Relaxed surfaces of ThCo2GaGe (I4mm)

Miller indices refer to the conventional cell with roughly a = 4.1 Å, c = 9.9 Å. A slab's termination, or an adsorbate's site, needn't be the most stable one. Unless it was free, the lattice is the bulk crystal's, which may come from another functional.

A (001) slab with H added as an adsorbate (Co8Ga4Ge4HTh4), relaxed in RPBE with the first 12 atoms held:
21
Lattice="4.1286 4.1286 0 -4.1286 4.1286 0 0 0 24.388" pbc="T T F"
Ga -2.064 2.064 6.624
Ga 2.064 2.064 6.624
Co 0 2.064 7.869
Co -2.064 4.129 7.869
Co 2.064 4.129 7.869
Co 0 6.193 7.869
Ge 0 0 8.946
Ge 0 4.129 8.946
Th -2.064 2.064 10.278
Th 2.064 2.064 10.278
Ga 0 0 11.61
Ga 0 4.129 11.61
Co 0 6.193 12.799
Co -2.064 4.129 12.889
Co 2.064 4.128 12.889
Co 0 2.064 12.96
Ge -1.948 6.193 14.131
Ge 1.948 6.193 14.13
Th 0 0.157 15.016
Th 0 3.972 15.016
H 0 2.064 16.401
